Relaxed structures from a DFT study of the Al adatom on Al-terminated C15 Al2Sc(111)

They can include metastable forms and reference structures, such as a clean host or a free molecule. Learned potentials proposed many of the starting structures, and made any amorphous part.

The clean face (11 Al and 4 Sc atoms), relaxed in r2SCAN with the first 6 atoms held:
15
Lattice="5.3436 0 0 2.6718 4.6277 0 0 0 24" pbc="T T F"
Al 1.336 0.771 6.5
Al 4.008 0.771 6.5
Al 2.672 3.085 6.5
Sc 5.344 3.085 8.136
Al 0 0 8.681
Sc 2.672 1.543 9.227
Al 5.344 1.542 10.869
Al 4.008 3.856 10.869
Al 6.68 3.856 10.869
Sc 2.672 1.543 12.442
Al 5.344 3.085 13.056
Sc 0 0 13.736
Al 2.672 0.022 15.194
Al 1.355 2.303 15.194
Al 3.989 2.303 15.194

A slab (44 Al and 16 Sc atoms), relaxed in r2SCAN with the first 24 atoms held:
60
Lattice="-5.3436 9.2554 0 -10.6872 0 0 0 0 24" pbc="T T F"
Al -9.351 0.771 6.5
Al -6.679 0.771 6.5
Al -4.008 0.771 6.5
Al -1.336 0.771 6.5
Al -8.015 3.085 6.5
Al -2.672 3.085 6.5
Al -12.023 5.399 6.5
Al -9.351 5.399 6.5
Al -6.68 5.399 6.5
Al -4.008 5.399 6.5
Al -10.687 7.713 6.5
Al -5.344 7.713 6.5
Sc -10.687 3.085 8.136
Sc -5.344 3.085 8.136
Sc -13.359 7.713 8.136
Sc -8.015 7.713 8.136
Al -5.344 0 8.681
Al 0 0 8.681
Al -8.015 4.628 8.681
Al -2.672 4.628 8.681
Sc -8.015 1.543 9.227
Sc -2.672 1.543 9.227
Sc -10.687 6.17 9.227
Sc -5.344 6.17 9.227
Al -10.687 1.542 10.87
Al -5.344 1.542 10.87
Al -12.023 3.856 10.87
Al -9.351 3.856 10.87
Al -6.68 3.856 10.87
Al -4.008 3.856 10.87
Al -13.359 6.17 10.87
Al -8.015 6.17 10.87
Al -14.695 8.484 10.87
Al -12.023 8.484 10.87
Al -9.351 8.484 10.87
Al -6.679 8.484 10.87
Sc -8.015 1.543 12.443
Sc -2.672 1.543 12.443
Sc -10.687 6.17 12.443
Sc -5.344 6.17 12.443
Al -10.687 3.085 13.06
Al -5.344 3.085 13.06
Al -13.359 7.713 13.06
Al -8.015 7.713 13.06
Sc -5.344 0 13.733
Sc 0 0 13.733
Sc -8.015 4.628 13.733
Sc -2.672 4.628 13.733
Al -8.015 0.022 15.2
Al -2.672 0.022 15.2
Al -9.332 2.303 15.2
Al -6.699 2.303 15.2
Al -3.989 2.303 15.2
Al -1.355 2.303 15.2
Al -10.687 4.65 15.2
Al -5.344 4.65 15.2
Al -12.004 6.93 15.2
Al -9.37 6.93 15.2
Al -6.66 6.93 15.2
Al -4.027 6.93 15.2

A slab (45 Al and 16 Sc atoms), relaxed in r2SCAN with the first 24 atoms held:
61
Lattice="-5.3436 9.2554 0 -10.6872 0 0 0 0 24" pbc="T T F"
Al -9.351 0.771 6.5
Al -6.679 0.771 6.5
Al -4.008 0.771 6.5
Al -1.336 0.771 6.5
Al -8.015 3.085 6.5
Al -2.672 3.085 6.5
Al -12.023 5.399 6.5
Al -9.351 5.399 6.5
Al -6.68 5.399 6.5
Al -4.008 5.399 6.5
Al -10.687 7.713 6.5
Al -5.344 7.713 6.5
Sc -10.687 3.085 8.136
Sc -5.344 3.085 8.136
Sc -13.359 7.713 8.136
Sc -8.015 7.713 8.136
Al -5.344 0 8.681
Al 0 0 8.681
Al -8.015 4.628 8.681
Al -2.672 4.628 8.681
Sc -8.015 1.543 9.227
Sc -2.672 1.543 9.227
Sc -10.687 6.17 9.227
Sc -5.344 6.17 9.227
Al -10.687 1.548 10.854
Al -5.344 1.543 10.873
Al -12.027 3.858 10.871
Al -9.348 3.858 10.871
Al -6.679 3.856 10.873
Al -4.008 3.856 10.873
Al -13.359 6.166 10.871
Al -8.015 6.166 10.871
Al -14.691 8.482 10.854
Al -12.02 8.486 10.871
Al -9.354 8.486 10.871
Al -6.684 8.482 10.854
Sc -8.008 1.547 12.461
Sc -2.679 1.547 12.461
Sc -10.687 6.17 12.461
Sc -5.344 6.162 12.461
Al -10.687 3.081 13.058
Al -5.344 3.085 13.063
Al -13.363 7.715 13.058
Al -8.012 7.715 13.058
Sc 0 0 13.475
Sc -5.344 0 13.753
Sc -8.015 4.627 13.754
Sc -2.672 4.628 13.753
Al -8.03 0.021 15.218
Al -2.657 0.021 15.217
Al -9.34 2.29 15.218
Al -6.702 2.301 15.213
Al -3.986 2.301 15.213
Al -1.347 2.291 15.218
Al -10.687 4.651 15.205
Al -5.343 4.653 15.213
Al -12.003 6.93 15.204
Al -9.371 6.93 15.205
Al -6.654 6.943 15.217
Al -4.033 6.943 15.218
Al 0 0 16.389

A slab (45 Al and 16 Sc atoms), relaxed in r2SCAN with the first 24 atoms held:
61
Lattice="-5.3436 9.2554 0 -10.6872 0 0 0 0 24" pbc="T T F"
Al -9.351 0.771 6.5
Al -6.679 0.771 6.5
Al -4.008 0.771 6.5
Al -1.336 0.771 6.5
Al -8.015 3.085 6.5
Al -2.672 3.085 6.5
Al -12.023 5.399 6.5
Al -9.351 5.399 6.5
Al -6.68 5.399 6.5
Al -4.008 5.399 6.5
Al -10.687 7.713 6.5
Al -5.344 7.713 6.5
Sc -10.687 3.085 8.136
Sc -5.344 3.085 8.136
Sc -13.359 7.713 8.136
Sc -8.015 7.713 8.136
Al -5.344 0 8.681
Al 0 0 8.681
Al -8.015 4.628 8.681
Al -2.672 4.628 8.681
Sc -8.015 1.543 9.227
Sc -2.672 1.543 9.227
Sc -10.687 6.17 9.227
Sc -5.344 6.17 9.227
Al -10.687 1.541 10.868
Al -5.344 1.543 10.872
Al -12.023 3.856 10.868
Al -9.352 3.857 10.868
Al -6.679 3.856 10.872
Al -4.008 3.856 10.872
Al -13.359 6.17 10.868
Al -8.016 6.17 10.868
Al -14.696 8.485 10.868
Al -12.023 8.484 10.868
Al -9.352 8.484 10.868
Al -6.679 8.485 10.868
Sc -10.688 6.17 12.445
Sc -8.011 1.546 12.453
Sc -2.677 1.545 12.453
Sc -5.344 6.165 12.453
Al -10.687 3.092 13.049
Al -13.354 7.71 13.05
Al -8.021 7.709 13.049
Al -5.345 3.085 13.069
Sc 0.001 0 13.731
Sc -13.358 4.628 13.729
Sc -8.018 4.629 13.728
Sc -10.687 9.253 13.728
Al -8.026 0.012 15.187
Al -2.661 0.011 15.185
Al -9.347 2.3 15.187
Al -6.723 2.289 15.194
Al -3.963 2.288 15.192
Al -1.341 2.299 15.186
Al -10.688 4.65 15.195
Al -5.345 4.678 15.194
Al -12.004 6.93 15.194
Al -9.371 6.931 15.195
Al -6.665 6.945 15.186
Al -4.023 6.944 15.187
Al -5.337 3.084 17.461

A slab (45 Al and 16 Sc atoms), relaxed in r2SCAN with the first 24 atoms held:
61
Lattice="-5.3436 9.2554 0 -10.6872 0 0 0 0 24" pbc="T T F"
Al -9.351 0.771 6.5
Al -6.679 0.771 6.5
Al -4.008 0.771 6.5
Al -1.336 0.771 6.5
Al -8.015 3.085 6.5
Al -2.672 3.085 6.5
Al -12.023 5.399 6.5
Al -9.351 5.399 6.5
Al -6.68 5.399 6.5
Al -4.008 5.399 6.5
Al -10.687 7.713 6.5
Al -5.344 7.713 6.5
Sc -10.687 3.085 8.136
Sc -5.344 3.085 8.136
Sc -13.359 7.713 8.136
Sc -8.015 7.713 8.136
Al -5.344 0 8.681
Al 0 0 8.681
Al -8.015 4.628 8.681
Al -2.672 4.628 8.681
Sc -8.015 1.543 9.227
Sc -2.672 1.543 9.227
Sc -10.687 6.17 9.227
Sc -5.344 6.17 9.227
Al -10.687 1.541 10.87
Al -5.343 1.541 10.864
Al -12.024 3.857 10.87
Al -9.35 3.857 10.87
Al -6.678 3.858 10.868
Al -4.008 3.858 10.868
Al -13.361 6.17 10.868
Al -8.013 6.17 10.868
Al -14.696 8.482 10.868
Al -12.022 8.485 10.864
Al -9.352 8.485 10.864
Al -6.678 8.482 10.868
Sc -8.021 1.546 12.437
Sc -2.666 1.546 12.437
Sc -10.687 6.164 12.437
Sc -5.343 6.17 12.467
Al -10.687 3.085 13.061
Al -5.343 3.079 13.053
Al -13.354 7.715 13.053
Al -8.02 7.715 13.053
Sc -10.687 0.01 13.725
Sc -5.343 0 13.733
Sc -13.35 4.623 13.725
Sc -8.023 4.623 13.726
Al -8 0.031 15.186
Al -2.687 0.031 15.186
Al -9.332 2.303 15.2
Al -6.699 2.285 15.186
Al -3.988 2.285 15.186
Al -1.355 2.303 15.2
Al -10.687 4.65 15.2
Al -5.343 4.63 15.174
Al -11.988 6.939 15.186
Al -9.385 6.939 15.187
Al -6.676 6.94 15.175
Al -4.01 6.94 15.176
Al -5.344 6.165 17.476
